Relaxed crystal structures

FeAsO4 (Pc), relaxed in r2SCAN+U:
{"group": "Pn", "cell": {"a": 5.237, "b": 5.333, "c": 7.334, "beta": 90.07}, "sites": [["Fe", "2a", 0.01, 0.8146, 0.125], ["As", "2a", 0.5122, 0.6845, 0.8762], ["O", "2a", 0.355, 0.7751, 0.0649], ["O", "2a", 0.8265, 0.7218, 0.9171], ["O", "2a", 0.9304, 0.1441, 0.1921], ["O", "2a", 0.9431, 0.617, 0.3312]]}

CsFeTiO4 (Cm), relaxed in r2SCAN+U:
{"group": "Cm", "cell": {"a": 10.175, "b": 5.976, "c": 5.836, "beta": 124.9}, "sites": [["Cs", "2a", 0, 0, 0], ["Fe", "2a", 0.26, 0, 0.759], ["Ti", "2a", 0.5099, 0, 0.509], ["O", "2a", 0.3485, 0, 0.1397], ["O", "2a", 0.4261, 0, 0.7121], ["O", "4b", 0.1333, 0.2529, 0.593]]}

KFeTiO4 (Pc), relaxed in r2SCAN+U:
{"group": "Pn", "cell": {"a": 5.627, "b": 5.743, "c": 7.917, "beta": 89.79}, "sites": [["K", "2a", 0.987, 0.271, 0.877], ["Fe", "2a", -0.0006, 0.7926, 0.1232], ["Ti", "2a", 0.5013, 0.7085, 0.8732], ["O", "2a", 0.3162, 0.7663, 0.0567], ["O", "2a", 0.8114, 0.7271, 0.9357], ["O", "2a", 0.9395, 0.0935, 0.1996], ["O", "2a", 0.9437, 0.587, 0.301]]}
